Relaxed structures: amorphous Hf oxynitride with 44% N

A learned potential made each cell by melting and quenching, and DFT then relaxed it at 0 K.

A cell of the glass, with its volume free (Hf39N28O36), relaxed in r2SCAN+rVV10:
103
Lattice="11.017 0 0 0 11.017 0 0 0 11.017" pbc="T T T"
N 1.908 1.92 0.181
Hf 5.119 6.704 0.164
N 1.645 5.259 0.345
O 9.328 5.114 0.72
N 0.055 0.011 0.84
N 4.334 10.905 0.898
O 6.884 0.463 1.029
O 7.077 3.259 1
Hf 1.876 7.258 1.029
N 6.993 7.494 0.979
Hf 2.279 10.834 0.951
Hf 5.256 1.769 1.193
Hf 5.944 9.645 1.175
O 10.74 2.909 1.54
O 5.056 5.542 1.744
O 3.562 3.208 1.787
O 4.715 8.11 1.895
O 2.193 9.066 2.026
Hf 1.609 2.582 2.22
Hf 10.569 4.974 2.29
Hf 10.33 0.257 2.727
O 2.359 0.813 2.758
Hf 7.562 3.419 2.912
O 9.037 9.783 2.936
Hf 3.71 4.831 2.958
O 2.663 6.592 2.964
N 0.021 6.874 2.981
Hf 6.593 7.215 2.964
O 5.812 2.369 3.171
O 1.501 4.394 3.191
O 6.464 9.421 3.218
N 8.658 1.48 3.469
O 6.89 5.238 3.48
Hf 3.485 8.419 3.512
N 9.41 4.373 3.788
O 0.368 1.817 3.93
Hf 10.054 8.347 4.048
O 0.334 10.11 4.064
Hf 7.615 10.827 4.178
O 5.022 7.266 4.334
O 8.25 7.294 4.331
O 4.174 4.191 4.736
Hf 1.195 6.145 4.679
Hf 1.94 0.531 4.795
Hf 9.672 2.634 4.873
N 3.166 9.86 4.945
Hf 5.525 2.46 5.234
O 7.481 3.345 5.207
Hf 8 5.431 5.335
O 2.684 7.341 5.34
N 6.205 0.52 5.616
N 3.484 1.667 5.597
N 0.063 7.585 5.692
N 8.844 10.294 5.756
O 1.326 4.504 5.947
Hf 4.614 7.277 6.324
Hf 4.45 10.741 6.284
Hf 3.146 3.708 6.617
O 6.386 6.039 6.556
Hf 1.584 8.844 6.616
N 10.348 2.165 6.735
N 9.497 5.235 6.699
O 5.637 9.04 6.741
N 1.407 10.973 6.766
Hf 10.328 0.126 7.127
N 5.18 3.253 7.154
Hf 7.458 9.963 7.24
N 3.819 5.633 7.338
Hf 10.924 4.032 7.542
Hf 10.005 7.206 7.589
O 8.173 8.188 7.834
N 3.249 8.309 7.832
N 0.09 8.954 8.077
Hf 5.693 5.031 8.203
N 4.091 0.253 8.286
N 2.333 3 8.44
N 0.746 6.004 8.403
O 6.81 0.553 8.514
Hf 2.124 0.9 8.482
O 8.969 10.705 8.478
Hf 5.408 1.901 8.644
Hf 2.71 6.523 8.864
O 0.159 0.63 9.12
O 6.975 3.654 9.084
O 6.309 6.487 9.509
O 9.265 6.591 9.482
Hf 4.055 9.454 9.465
N 10.355 3.713 9.59
O 4.159 5.21 9.873
O 2.184 10.284 9.969
Hf 7.785 7.853 10.1
N 6.108 9.369 10.06
Hf 10.821 9.622 10.067
Hf 7.825 0.019 10.223
Hf 10.899 5.639 10.238
N 4.733 2.495 10.418
Hf 2.974 3.544 10.425
Hf 8.348 3.699 10.475
O 8.812 1.753 10.615
N 3.351 7.703 10.584
Hf 10.901 1.9 10.706
N 8.922 9.44 10.708
O 0.379 7.813 10.893

A cell of the glass, with its volume free (Hf39N28O36), relaxed in r2SCAN+rVV10:
103
Lattice="11.0132 0 0 0 11.0132 0 0 0 11.0132" pbc="T T T"
O 5.532 5.782 0.473
Hf 9.432 3.758 0.623
Hf 6.785 1.493 0.818
N 6.769 8.208 0.826
O 8.255 0.068 0.854
O 2.031 6.86 0.883
Hf 4.841 9.639 1.004
Hf 1.569 10.961 0.967
O 10.266 5.625 1.121
N 10.838 0.946 1.234
Hf 4.481 4.026 1.207
Hf 1.3 4.842 1.16
O 9.644 8.632 1.569
O 3.494 0.009 1.902
N 8.143 2.706 1.982
Hf 7.811 9.565 2.104
O 2.62 3.564 2.195
O 1.278 9.32 2.155
O 6.143 10.839 2.163
O 5.457 2.4 2.26
Hf 6.098 6.723 2.253
N 10.831 3.505 2.506
N 4.416 8.054 2.467
Hf 2.366 7.694 2.738
N 5.165 4.968 2.904
Hf 9.818 1.636 2.963
Hf 10.038 5.473 3.146
N 1.1 6.088 3.121
N 7.865 5.686 3.185
Hf 10.621 9.11 3.389
Hf 4.719 0.874 3.49
Hf 7.043 3.746 3.456
N 9.112 10.489 3.622
Hf 1.542 2.996 3.874
N 6.866 8.667 3.885
O 9.81 7.414 4.08
N 0.439 1.116 4.305
O 3.969 10.147 4.357
N 3.194 1.74 4.582
O 8.62 3.088 4.587
O 3.264 6.937 4.644
Hf 4.878 8.389 4.634
O 6.303 0.673 4.747
N 1.278 8.925 4.691
Hf 4.35 5.127 4.772
Hf 2.089 10.965 4.799
O 10.765 4.706 4.946
Hf 7.992 7.103 5.001
N 2.499 4.258 5.196
Hf 1.348 5.948 5.186
Hf 7.759 10.253 5.221
N 5.811 3.519 5.282
O 5.949 6.471 5.279
O 8.782 0.946 6.081
Hf 9.482 3.833 6.368
N 8.246 8.621 6.369
Hf 6.715 1.814 6.469
N 8.464 5.743 6.505
Hf 3.638 2.958 6.627
O 4.801 8.73 6.554
O 1.635 0.027 6.708
Hf 10.648 0.781 6.67
O 0.213 2.703 6.687
Hf 0.846 8.709 6.705
Hf 6.478 4.962 6.794
N 0.426 6.782 6.803
N 4.327 4.911 6.998
O 6.942 10.821 7.298
N 7.683 3.343 7.433
O 10.411 9.851 7.375
N 5.174 2.052 7.738
Hf 9.923 6.329 8.051
N 2.167 8.806 8.226
Hf 7.791 9.297 8.186
N 10.212 4.439 8.322
Hf 4.254 8.896 8.376
N 2.774 3.126 8.509
O 3.764 10.836 8.471
N 0.001 1.124 8.802
Hf 0.672 3.097 8.788
O 6.141 5.343 8.842
Hf 1.688 10.77 8.871
Hf 4.055 4.891 9.039
O 6.175 8.3 8.995
O 3.617 6.83 9.148
O 8.623 7.449 9.348
Hf 7.201 3.53 9.448
Hf 4.297 1.516 9.508
O 0.156 7.055 9.709
O 9.027 9.934 9.708
Hf 2.035 7.765 10.068
Hf 6.854 6.794 10.261
O 2.45 0.92 10.414
N 8.454 2.241 10.36
Hf 9.759 0.665 10.491
N 0.741 9.675 10.489
N 5.486 3.007 10.579
O 8.046 4.99 10.624
Hf 10.039 8.443 10.637
O 3.578 9.057 10.622
O 5.47 0.235 10.684
O 0.337 3.6 10.764
O 3.011 4.648 10.908

A cell of the glass, with its volume free (Hf39N28O36), relaxed in r2SCAN+rVV10:
103
Lattice="10.9824 0 0 0 10.9824 0 0 0 10.9824" pbc="T T T"
Hf 1.114 5.775 0.011
Hf 9.678 10.769 0.098
N 2.765 10.08 0.163
Hf 3.526 3.633 0.349
N 5.085 8.56 0.669
Hf 1.622 0.901 0.774
Hf 10.323 3.357 0.867
N 8.119 3.733 0.981
O 10.551 1.344 1.108
N 1.44 3.165 1.105
Hf 5.814 6.681 1.079
N 1.676 7.488 1.151
Hf 6.251 10.281 1.184
O 4.623 5.035 1.432
N 7.94 6.46 1.402
O 7.4 1.026 1.64
Hf 8.893 8.333 1.637
Hf 3.216 9.154 2.018
O 0.07 5.084 2.137
N 9.626 10.317 2.201
O 3.65 2.687 2.355
O 7.134 8.962 2.513
N 1.988 10.949 2.623
N 4.807 10.526 2.663
Hf 8.45 4.937 2.818
O 9.575 3.074 2.895
Hf 0.819 6.791 2.951
Hf 8.948 1.184 3.073
Hf 1.632 3.561 3.12
O 4.51 7.729 3.117
O 2.66 5.236 3.247
N 10.114 7.841 3.168
Hf 4.738 4.259 3.346
Hf 0.209 9.942 3.518
N 6.634 4.947 3.64
O 1.994 8.475 3.736
Hf 3.807 0.978 3.783
Hf 5.857 9.337 4.16
O 10.592 0.826 4.355
O 5.167 2.497 4.376
O 2.199 2.07 4.491
O 9.358 5.627 4.626
O 0.413 3.765 4.734
Hf 3.368 7.009 4.732
O 7.885 1.036 4.786
O 4.377 5.303 5.048
O 1.224 6.503 5.008
O 7.668 9.305 5.101
Hf 8.997 7.618 5.269
N 10.373 9.354 5.347
N 4.917 10.942 5.396
O 4.938 8.211 5.504
Hf 6.337 5.35 5.73
Hf 0.613 2.041 5.788
Hf 6.157 1.735 5.999
Hf 10.926 5.239 6.061
Hf 8.921 10.594 6.145
O 2.02 10.313 6.26
N 7.396 6.871 6.392
Hf 0.95 8.412 6.362
O 6.946 3.644 6.539
N 2.893 7.7 6.699
Hf 3.946 9.596 6.722
N 10.303 7.054 6.803
O 10.407 0.804 7.16
O 10.481 3.487 7.156
O 1.627 5.045 7.317
O 7.627 0.909 7.389
N 1.855 2.015 7.46
N 5.045 2.258 7.635
N 5.113 5.751 7.646
N 8.581 9.35 7.88
Hf 1.275 0.106 8.128
Hf 3.051 6.254 8.23
Hf 6.587 7.195 8.235
O 5.607 9.072 8.244
N 0.631 9.159 8.255
Hf 9.114 2.33 8.381
Hf 5.848 3.973 8.53
O 3.37 10.635 8.459
Hf 1.276 3.486 8.636
Hf 9.949 7.881 8.638
O 8.418 6.664 9.021
Hf 7.329 10.508 8.968
Hf 4.307 1.385 9.232
N 7.758 3.592 9.231
N 0.709 6.86 9.451
O 3.161 7.833 9.47
O 10.674 2.711 9.673
N 8.512 1.02 9.897
N 2.628 4.774 9.863
Hf 4.317 9.346 10.002
N 5.653 0.14 10.247
O 2.634 1.942 10.213
N 6.166 6.05 10.175
O 0.557 10.918 10.177
N 5.21 2.974 10.345
Hf 1.306 8.695 10.326
Hf 8.12 5.319 10.524
O 10.204 5.041 10.682
Hf 7.132 2.297 10.937
O 10.201 8.715 10.888
O 7.866 9.605 10.912

A cell of the glass, with its volume free (Hf39N28O36), relaxed in r2SCAN+rVV10:
103
Lattice="10.9994 0 0 0 10.9994 0 0 0 10.9994" pbc="T T T"
N 2.836 2.493 0.19
O 2.261 9.373 0.245
Hf 9.648 3.386 0.279
Hf 2.808 7.295 0.251
Hf 9.832 10.736 0.413
N 10.995 1.543 0.691
N 4.492 8.296 0.906
O 10.214 8.823 0.878
N 7.441 9.5 0.873
O 4.214 10.917 0.976
Hf 6.401 4.504 1.099
Hf 6.391 7.594 1.108
Hf 1.947 3.921 1.53
N 8.058 3.338 1.566
Hf 3.848 1.604 1.899
O 0.048 4.058 1.978
O 5.006 3.178 2.16
N 2.204 7.561 2.187
Hf 3.226 9.55 2.257
O 9.394 0.215 2.392
Hf 0.29 8.341 2.365
N 5.603 5.914 2.507
Hf 0.314 1.112 2.742
N 2.115 2.215 2.899
N 7.521 7.642 2.908
Hf 8.05 9.659 2.877
N 1.172 10.136 2.957
O 2.567 4.883 3.213
O 0.02 6.428 3.325
Hf 8.279 3.139 3.55
N 3.872 0.279 3.619
Hf 4.777 4.485 3.758
O 10.279 2.564 3.936
O 4.054 8.493 3.901
N 9.848 8.874 3.889
Hf 9.082 6.919 4.022
Hf 2.611 6.876 4.107
Hf 0.263 4.49 4.152
O 9.214 4.841 4.189
O 6.597 3.847 4.399
Hf 5.958 7.435 4.397
N 6.599 9.691 4.414
N 7.916 1.552 4.851
Hf 2.702 1.674 4.91
O 0.678 0.787 4.985
N 4.271 6.004 5.14
Hf 0.316 9.763 5.069
Hf 4.602 10.135 5.154
O 1.59 8.221 5.321
O 7.507 6.67 5.407
N 4.24 3.058 5.478
O 1.505 5.722 5.457
O 1.554 3.277 5.672
O 10.038 6.854 5.847
Hf 9.83 1.745 5.883
Hf 7.538 10.727 5.989
Hf 6.341 2.596 6.089
O 9.683 10.587 6.055
O 3.186 0.214 6.302
O 5.175 8.406 6.341
O 5.674 0.516 6.378
O 10.109 3.78 6.393
Hf 3.298 4.712 6.486
Hf 8.646 5.621 6.83
O 7.34 4.102 6.998
Hf 0.63 6.939 6.966
N 8.272 1.397 7.328
O 0.406 9.054 7.503
Hf 0.745 3.345 7.612
O 10.948 1.376 7.714
O 7.831 9.803 7.726
Hf 4.131 1.087 7.975
N 1.689 5.213 7.982
Hf 5.11 7.401 8.064
N 5.576 2.617 8.186
N 4.536 5.342 8.156
N 7.336 6.425 8.235
Hf 9.749 10.629 8.196
N 2.62 2.566 8.315
N 10.124 6.125 8.303
Hf 6.42 4.633 8.835
Hf 7.315 1.724 9.007
N 3.446 8.201 9.017
Hf 1.647 9.287 9.201
N 2.897 0.017 9.274
O 5.749 0.095 9.354
O 9.129 8.735 9.507
Hf 3.473 3.993 9.631
O 0.256 3.381 9.681
Hf 8.736 6.783 9.741
O 5.934 8.37 9.677
O 8.085 3.431 9.766
Hf 0.592 5.545 9.755
Hf 7.377 9.743 9.82
O 0.192 10.666 9.776
N 8.634 0.429 9.932
Hf 1.471 1.474 9.988
O 1.031 7.477 10.024
Hf 4.349 9.765 10.297
O 5.29 3.972 10.517
N 2.397 5.24 10.944
O 9.9 5.394 10.912
N 7.105 6.05 10.95

A cell of the glass, with its volume free (Hf39N28O36), relaxed in r2SCAN+rVV10:
103
Lattice="10.8615 0 0 0 10.8615 0 0 0 10.8615" pbc="T T T"
O 9.41 7.545 0.134
Hf 2.433 0.359 0.243
Hf 5.856 5.364 0.186
Hf 2.488 5.543 0.313
O 0.191 5.013 0.365
Hf 10.818 2.776 0.546
N 9.245 1.382 0.897
N 7.654 4.334 0.892
N 7.49 9.468 1.038
Hf 4.512 2.882 1.148
Hf 3.608 8.414 1.117
O 10.29 9.623 1.12
Hf 5.779 10.83 1.181
O 6.751 6.947 1.357
O 1.171 1.226 1.646
N 1.747 7.321 1.621
N 6.261 1.988 1.731
O 1.937 4.353 1.882
N 4.655 4.948 1.945
O 9.119 5.961 2.01
N 3.621 10.365 1.988
Hf 8.706 8.083 2.088
Hf 0.203 5.444 2.454
Hf 10.213 0.275 2.596
N 10.396 3.506 2.58
O 3.555 2.436 2.838
Hf 8.374 3.971 2.875
O 4.54 7.853 2.879
Hf 5.919 6.411 3.139
O 1.082 9.95 3.419
N 6.153 10.554 3.432
Hf 3.063 4.396 3.515
O 10.304 7.517 3.528
Hf 2.069 1.163 3.555
Hf 1.438 7.973 3.6
O 7.497 7.627 3.697
Hf 6.388 1.669 3.751
O 6.632 4.628 3.893
N 8.993 10.141 3.864
Hf 4.308 9.724 3.954
N 0.134 1.409 4.208
N 8.257 2.273 4.192
N 1.357 5.572 4.207
O 9.409 4.942 4.494
Hf 0.054 3.429 4.804
N 2.898 8.372 4.907
Hf 7.392 9.324 4.91
N 3.165 0.234 5.031
N 2.208 3.019 4.982
O 3.998 5.406 5.074
O 5.227 2.463 5.207
Hf 9.955 6.676 5.327
Hf 9.319 0.923 5.4
O 5.45 9.008 5.54
Hf 5.874 4.377 5.835
O 6.022 6.476 5.787
Hf 4.218 7.442 6.203
O 0.497 7.945 6.196
Hf 1.879 9.758 6.203
Hf 3.509 1.799 6.333
N 8.543 7.812 6.374
Hf 2.425 4.693 6.484
N 7.86 10.698 6.493
O 0.273 5.123 6.589
O 10.788 10.61 6.612
N 10.166 2.509 6.68
N 7.407 4.731 7.097
O 4.352 3.863 7.175
O 2.206 0.533 7.434
N 2.708 6.437 7.441
O 3.247 9.025 7.439
Hf 7.188 6.7 7.54
Hf 9.337 9.403 7.592
O 2.186 2.978 7.742
O 4.932 1.225 7.805
Hf 9.038 3.792 7.882
Hf 0.507 1.38 8.039
Hf 0.541 6.691 7.993
O 5.318 7.486 8.112
Hf 6.784 0.483 8.169
O 7.66 2.231 8.389
O 9.582 5.809 8.573
O 10.743 8.477 8.783
O 9.849 0.219 8.944
Hf 3.369 7.754 9.017
N 7.735 9.335 8.962
Hf 4.119 2.784 9.075
O 7.204 6.329 9.691
N 1.561 6.691 9.733
N 9.441 3.452 9.888
O 1.097 1.615 10.011
N 5.677 3.556 10.113
O 6.94 0.621 10.275
O 3.037 3.811 10.416
Hf 6.716 8.27 10.374
N 2.325 9.281 10.421
Hf 7.605 2.595 10.614
N 4.132 1.31 10.682
Hf 9.083 5.498 10.687
N 4.203 6.763 10.681
O 5.06 9.308 10.708
Hf 8.864 10.525 10.655
Hf 0.593 8.206 10.769
